Relaxed structures: InP0.5Sb0.5/Al0.25Ga0.75Sb on Al0.25Ga0.75Sb(001)

Each layer is strained to the substrate's lattice, and an alloy is one quasirandom cell.

Bulk InP0.5Sb0.5, strained in its (001) plane (InP0.5Sb0.5), relaxed in r2SCAN+rVV10:
{"group": "C2", "cell": {"a": 12.246, "b": 12.246, "c": 12.547, "beta": 90.0}, "sites": [["In", "2a", 0, 0.2478, 0], ["In", "2a", 0, 0.7684, 0], ["In", "2b", 0, 0.2336, 0.5], ["In", "2b", 0, 0.7481, 0.5], ["In", "4c", 0.0061, 0.0078, 0.7629], ["In", "4c", 0.011, 0.4894, 0.7629], ["In", "4c", 0.2325, 0.2498, 0.7503], ["In", "4c", 0.239, 0.0098, 0.5144], ["In", "4c", 0.2426, 0.9929, 0.0106], ["In", "4c", 0.2495, 0.2513, 0.2249], ["P", "4c", 0.1165, 0.1256, 0.6328], ["P", "4c", 0.1206, 0.1248, 0.1184], ["P", "4c", 0.1253, 0.8818, 0.8814], ["P", "4c", 0.1264, 0.3679, 0.8828], ["Sb", "4c", 0.1254, 0.3704, 0.3693], ["Sb", "4c", 0.1261, 0.8799, 0.3698], ["Sb", "4c", 0.1283, 0.6254, 0.1203], ["Sb", "4c", 0.1328, 0.6243, 0.6312]]}

A superlattice of the two layers (7 Al, 17 Ga, 24 In, 14 P and 34 Sb atoms), relaxed in r2SCAN:
96
Lattice="8.6592 0 0 0 8.6592 0 0 0 37.1991" pbc="T T T"
In 4.483 4.333 0.845
In 8.528 4.289 0.789
In 4.33 0.003 0.944
In 8.649 0.037 0.897
P 2.138 0.037 2.359
P 6.512 0.019 2.354
Sb 2.152 4.317 2.394
P 6.529 4.303 2.381
In 6.508 2.144 3.85
In 6.584 6.504 3.759
In 2.033 6.663 3.904
In 2.162 2.022 3.994
P 4.38 2.085 5.354
P 8.618 2.12 5.357
Sb 4.356 6.527 5.446
P 8.593 6.556 5.362
In 8.641 4.337 6.714
In 8.54 0.015 6.874
In 4.326 4.126 6.887
In 4.483 0.16 7.051
P 6.567 0.083 8.525
Sb 2.097 4.251 8.543
Sb 2.127 0.052 8.564
Sb 6.541 4.293 8.55
In 6.505 6.681 10.024
In 6.634 2.023 10.205
In 2.185 6.474 10.208
In 1.982 2.156 10.391
Sb 4.368 2.118 11.865
P 8.576 2.091 11.88
Sb 8.607 6.533 11.853
Sb 4.408 6.564 11.871
In 8.497 4.171 13.359
In 8.646 0.125 13.539
In 4.535 4.336 13.526
In 4.322 0.019 13.703
Sb 2.132 4.297 14.962
P 6.541 0.045 15.056
P 2.104 0.07 15.054
P 6.576 4.276 15.057
In 6.649 6.495 16.41
In 1.986 6.62 16.499
In 6.511 2.153 16.571
In 2.157 2.08 16.663
Sb 4.344 6.509 18.002
P 4.355 2.14 18.056
P 8.637 2.148 18.076
P 8.622 6.518 18.069
Al 8.63 0.009 19.281
Ga 8.651 4.321 19.302
Ga 4.369 0.139 19.41
Ga 4.333 4.184 19.36
Sb 2.143 0.023 20.851
Sb 6.525 0.027 20.923
Sb 2.149 4.302 20.859
Sb 6.505 4.303 20.882
Al 2.136 2.156 22.435
Al 2.168 6.499 22.384
Ga 6.491 6.489 22.407
Ga 6.528 2.171 22.464
Sb 0 2.167 24.021
Sb 4.334 2.168 23.961
Sb 4.334 6.49 23.95
Sb 8.654 6.49 23.952
Ga 4.335 4.333 25.497
Ga 8.654 4.346 25.524
Ga 8.652 8.641 25.521
Ga 4.336 8.655 25.498
Sb 2.173 4.339 27.037
Sb 2.169 8.645 27.045
Sb 6.487 4.333 27.053
Sb 6.489 8.653 27.059
Al 2.166 2.169 28.586
Ga 6.488 2.167 28.594
Ga 2.171 6.484 28.588
Ga 6.489 6.488 28.597
Sb 4.333 2.168 30.145
Sb 8.653 2.177 30.135
Sb 0.003 6.483 30.127
Sb 4.327 6.488 30.133
Ga 4.336 4.335 31.687
Ga 8.653 4.333 31.69
Al 0.013 8.657 31.673
Ga 4.323 8.651 31.668
Sb 2.169 4.335 33.226
Sb 6.489 4.339 33.243
Sb 6.484 8.649 33.189
Sb 2.18 8.653 33.236
Ga 6.47 2.134 34.736
Al 2.187 2.169 34.783
Al 2.168 6.489 34.807
Ga 6.491 6.527 34.771
Sb 8.63 2.132 36.248
Sb 4.359 2.144 36.326
Sb 4.357 6.52 36.331
Sb 8.633 6.52 36.322
